Relaxed surfaces of Co2Cu2Te5Se (Pmmn)

Miller indices refer to the conventional cell with roughly a = 7.8 Å, b = 8.6 Å, c = 6.6 Å. A slab's termination, or an adsorbate's site, needn't be the most stable one. Unless it was free, the lattice is the bulk crystal's, which may come from another functional.

A (001) slab (8 Co, 8 Cu, 4 Se and 20 Te atoms, net moment 1.6 μB), relaxed in r2SCAN:
40
Lattice="7.7993 0 0 0 8.7523 0 0 0 26.4734" pbc="T T F"
Cu 4.064 2.188 7.473
Cu 7.635 2.188 7.473
Te 3.921 5.117 8.407
Te 7.778 5.117 8.407
Te 3.921 8.011 8.407
Te 7.778 8.011 8.407
Te 1.95 2.188 8.635
Se 5.849 2.188 8.835
Co 5.849 0.024 9.969
Co 1.95 4.43 9.967
Co 5.849 4.353 9.969
Co 1.95 8.699 9.967
Se 1.95 6.564 11.217
Te 5.849 6.564 11.345
Te 3.9 0.755 11.472
Te 7.798 0.755 11.472
Te 3.9 3.621 11.472
Te 7.798 3.621 11.472
Cu 0.165 6.564 12.768
Cu 3.735 6.564 12.768
Cu 4.065 2.188 13.705
Cu 7.634 2.188 13.705
Te 0.001 5.131 15.002
Te 3.899 5.131 15.002
Te 0.001 7.997 15.002
Te 3.899 7.997 15.002
Te 1.95 2.188 15.128
Se 5.849 2.188 15.257
Co 5.849 0.053 16.507
Co 5.849 4.323 16.507
Co 1.95 4.4 16.504
Co 1.95 8.729 16.504
Se 1.95 6.564 17.639
Te 5.849 6.564 17.839
Te 0.021 0.741 18.067
Te 3.879 0.741 18.067
Te 0.021 3.635 18.067
Te 3.879 3.635 18.067
Cu 0.164 6.564 19.001
Cu 3.736 6.564 19.001

A (011) slab (8 Co, 8 Cu, 4 Se and 20 Te atoms, net moment 1.9 μB), relaxed in r2SCAN with the first 17 atoms held:
40
Lattice="7.7993 0 0 0 10.9453 0 0 0 24.5466" pbc="T T F"
Te 3.912 2.765 10.457
Te 7.787 2.765 10.457
Te 0.012 8.069 10.681
Te 3.888 8.069 10.681
Co 5.849 6.535 11.376
Co 1.95 6.568 11.466
Te 3.912 5.034 12.161
Te 7.787 5.034 12.161
Te 0.012 10.338 12.386
Te 3.888 10.338 12.386
Cu 4.052 2.549 13.107
Cu 7.646 2.549 13.107
Se 1.95 7.528 13.764
Te 5.849 7.475 13.836
Co 1.95 10.003 14.046
Co 5.849 10.099 14.052
Te 1.95 1.682 14.262
Te 0.113 2.923 7.002
Te 3.787 2.923 7.002
Cu 4.104 5.16 7.849
Cu 7.595 5.16 7.849
Te 5.849 0.528 8.502
Se 1.95 0.488 8.686
Co 5.849 3.134 8.845
Co 1.95 2.9 8.892
Te 1.95 5.577 8.998
Se 5.849 5.606 9.194
Cu 0.067 10.622 9.774
Cu 3.832 10.622 9.774
Se 5.849 1.589 14.216
Cu 0.179 6.278 14.72
Cu 3.721 6.278 14.72
Te 0 9.805 15.744
Te 3.9 9.805 15.744
Co 5.849 2.746 16.265
Co 1.95 2.716 16.464
Te 0.024 4.448 16.498
Te 3.876 4.448 16.498
Te 0.006 1.321 17.274
Te 3.894 1.321 17.274

A (021) slab (12 Co, 12 Cu, 6 Se and 30 Te atoms, net moment 4 μB), relaxed in r2SCAN with the first 20 atoms held:
60
Lattice="7.7993 0 0 0 15.7921 0 0 0 24.4909" pbc="T T F"
Te 0.012 10.526 10.773
Te 3.888 10.526 10.773
Se 1.95 7.417 11.137
Te 5.849 7.343 11.187
Cu 0.153 6.141 11.987
Cu 3.747 6.141 11.987
Te 0.012 3.482 12.053
Te 3.888 3.482 12.053
Co 5.849 1.805 12.197
Co 1.95 9.657 12.226
Co 1.95 1.806 12.294
Co 5.849 9.746 12.265
Te 3.912 0.128 12.438
Te 7.787 0.128 12.438
Cu 4.052 13.262 12.504
Cu 7.646 13.262 12.504
Te 1.95 12.06 13.304
Se 5.849 11.985 13.353
Te 3.912 8.877 13.718
Te 7.787 8.877 13.718
Te 3.902 0.583 7.227
Te 7.797 0.583 7.227
Te 5.849 13.079 7.478
Se 1.95 13.108 7.555
Te 3.935 5.458 8.253
Te 7.764 5.458 8.253
Te 3.911 8.739 8.396
Te 7.788 8.739 8.396
Cu 4.047 2.866 8.59
Cu 7.652 2.866 8.59
Cu 0.12 12.097 8.638
Cu 3.779 12.097 8.638
Co 1.95 15.304 8.642
Co 5.849 7.107 8.734
Co 5.849 15.459 8.674
Co 1.95 7.03 8.826
Te 1.95 1.813 9.67
Se 5.849 1.776 9.773
Te 3.928 14.445 10.001
Te 7.771 14.445 10.001
Te 0.029 4.958 14.49
Te 3.871 4.958 14.49
Se 1.95 1.834 14.718
Te 5.849 1.797 14.821
Co 5.849 12.373 15.664
Co 1.95 3.944 15.817
Co 5.849 4.099 15.849
Co 1.95 12.296 15.757
Cu 0.148 0.745 15.901
Cu 3.752 0.745 15.901
Cu 4.02 7.306 15.852
Cu 7.679 7.306 15.852
Te 0.012 10.663 16.095
Te 3.888 10.663 16.095
Te 0.035 13.944 16.238
Te 3.865 13.944 16.238
Se 5.849 6.295 16.936
Te 1.95 6.323 17.013
Te 0.002 3.027 17.264
Te 3.897 3.027 17.264

A (010) slab (8 Co, 8 Cu, 4 Se and 20 Te atoms, net moment 3.3 μB), relaxed in r2SCAN with the first 20 atoms held:
40
Lattice="6.5724 0 0 0 7.7993 0 0 0 30.3455" pbc="T T F"
Te 5.196 1.95 11.506
Cu 3.752 4.052 11.506
Se 5.285 5.849 11.506
Cu 3.752 7.646 11.506
Te 1.503 3.912 12.925
Te 1.503 7.787 12.925
Co 0.026 1.95 13.735
Co 6.546 5.849 13.654
Te 5.07 0.012 14.463
Te 5.07 3.888 14.463
Cu 2.82 0.153 15.882
Se 1.287 1.95 15.882
Cu 2.82 3.747 15.882
Te 1.376 5.849 15.882
Te 5.07 0.012 17.301
Te 5.07 3.888 17.301
Co 0.026 1.95 18.03
Co 6.546 5.849 18.111
Te 1.503 3.912 18.839
Te 1.503 7.787 18.839
Te 1.437 5.849 7.21
Se 1.42 1.95 7.277
Cu 2.845 0.158 7.774
Cu 2.845 3.742 7.774
Te 5.326 3.912 8.182
Te 5.326 7.787 8.182
Co 0.068 1.95 9.312
Co 6.564 5.849 9.403
Te 1.501 3.92 10.088
Te 1.501 7.778 10.088
Te 5.213 1.95 20.222
Se 5.337 5.849 20.242
Cu 4.415 4.035 21.53
Cu 4.415 7.664 21.53
Te 1.714 3.918 21.685
Te 1.714 7.781 21.685
Co 0.065 1.95 22.331
Co 0.005 5.849 22.259
Te 5.672 3.912 23.742
Te 5.672 7.787 23.742
